Relaxed surfaces of Cu2HfI6 (Pc)

Miller indices refer to the conventional cell with roughly a = 7.3 Å, b = 11.1 Å, c = 8.2 Å, beta = 107.0°. A slab's termination, or an adsorbate's site, needn't be the most stable one. Unless it was free, the lattice is the bulk crystal's, which may come from another functional.

A (100) slab (8 Cu, 4 Hf and 24 I atoms), relaxed in r2SCAN+rVV10 with the first 16 atoms held:
36
Lattice="8.1625 0 0 0 11.1184 0 0 0 25.797" pbc="T T F"
Cu 4.086 0.15 9.79
Cu 0.005 10.968 9.79
I 2.179 5.419 10.627
I 6.26 5.699 10.627
I 0.296 1.994 11.202
I 4.378 9.125 11.202
I 4.338 2.136 11.317
I 0.257 8.983 11.317
I 2.244 3.387 14.48
I 6.389 3.619 14.5
I 2.308 7.499 14.5
I 6.325 7.732 14.48
I 0.019 0.149 15.13
I 4.101 10.969 15.13
Cu 1.978 5.394 15.97
Cu 6.059 5.724 15.97
I 4.367 3.371 7.475
I 0.357 3.614 7.524
I 4.438 7.504 7.524
I 0.285 7.748 7.475
I 2.149 0.147 8.163
I 6.23 10.972 8.163
Cu 4.094 5.382 8.966
Cu 0.013 5.736 8.966
Hf 2.365 2.785 9.39
Hf 6.446 8.333 9.39
Hf 0.237 2.782 16.368
Hf 4.318 8.336 16.368
Cu 1.934 0.164 16.794
Cu 6.015 10.954 16.794
I 0.039 5.423 17.594
I 4.12 5.695 17.594
I 6.336 1.99 18.19
I 2.255 9.128 18.19
I 2.191 2.155 18.316
I 6.272 8.963 18.316

A (010) slab (4 Cu, 2 Hf and 12 I atoms), relaxed in r2SCAN+rVV10:
18
Lattice="7.2994 0 0 -2.3866 7.8058 0 0 0 25.8382" pbc="T T F"
I -0.876 6.221 7.445
Cu 4.295 7.184 7.885
I 3.786 3.659 9.249
I 2.559 7.514 9.479
Hf 5.04 5.878 10.231
I 1.296 0.628 10.838
I 0.118 4.564 10.878
I 3.796 5.658 12.806
Cu 7.14 0.331 12.925
Cu 5.946 4.234 12.913
I 4.989 1.755 13.032
I 1.311 0.661 14.961
I 0.102 4.531 15
Hf 6.234 1.975 15.607
I 3.752 3.611 16.359
I 2.592 7.562 16.589
Cu 5.488 3.281 17.953
I 0.317 2.318 18.394

A (120) slab (12 Cu, 6 Hf and 36 I atoms), relaxed in r2SCAN+rVV10 with the first 23 atoms held:
54
Lattice="8.1625 0 0 -3.894 17.8473 0 0 0 28.1849" pbc="T T F"
Cu 4.086 0.105 11.693
I -1.586 11.92 11.679
I 2.431 12.08 11.849
I 4.313 8.193 11.988
I 0.232 8.367 12.207
I 4.378 3.912 12.798
I 0.361 4.042 12.992
Hf 2.367 2.06 13.503
Hf 0.42 10.978 13.497
I 0.296 0.149 14.015
I 4.338 0.148 14.197
I 0.206 13.588 14.786
I 4.288 13.774 15.02
I 2.391 9.874 15.205
I -1.651 10.052 15.244
Cu 4.112 3.998 15.296
Cu 0.031 4.204 15.555
Cu 2.139 12.305 15.807
I 4.442 6.459 16.027
Cu -1.942 12.492 16.042
I 0.297 6.619 16.197
I 2.179 2.733 16.336
I 6.26 2.907 16.555
I 4.208 17.562 7.274
I 2.492 13.987 7.814
I -1.814 9.224 8.338
I 2.487 9.575 8.537
I 2.276 5.732 9.122
Hf 2.884 16.254 9.245
I 6.186 5.509 9.442
Hf 4.324 7.514 9.354
I 6.254 1.09 10.371
I 0.47 15.618 10.613
I 2.186 1.446 10.662
Cu -1.873 9.474 10.866
I 4.773 15.352 10.96
Cu 2.156 9.67 11.087
Cu -3.786 17.83 11.463
I -1.649 16.247 17.251
I 2.446 16.51 17.299
Hf 4.469 14.369 17.898
Cu 7.266 0.895 18.016
Hf 6.403 5.587 17.991
I 2.283 12.619 18.344
I -1.772 12.445 18.56
Cu 4.067 6.969 18.672
Cu 0.369 7.177 18.772
Cu -3.366 16.873 19.014
I 6.238 8.33 19.087
I 2.301 8.608 19.4
I 4.311 4.6 19.622
I 0.166 4.875 19.847
I 0.585 1.34 19.966
I 4.245 15.035 20.655
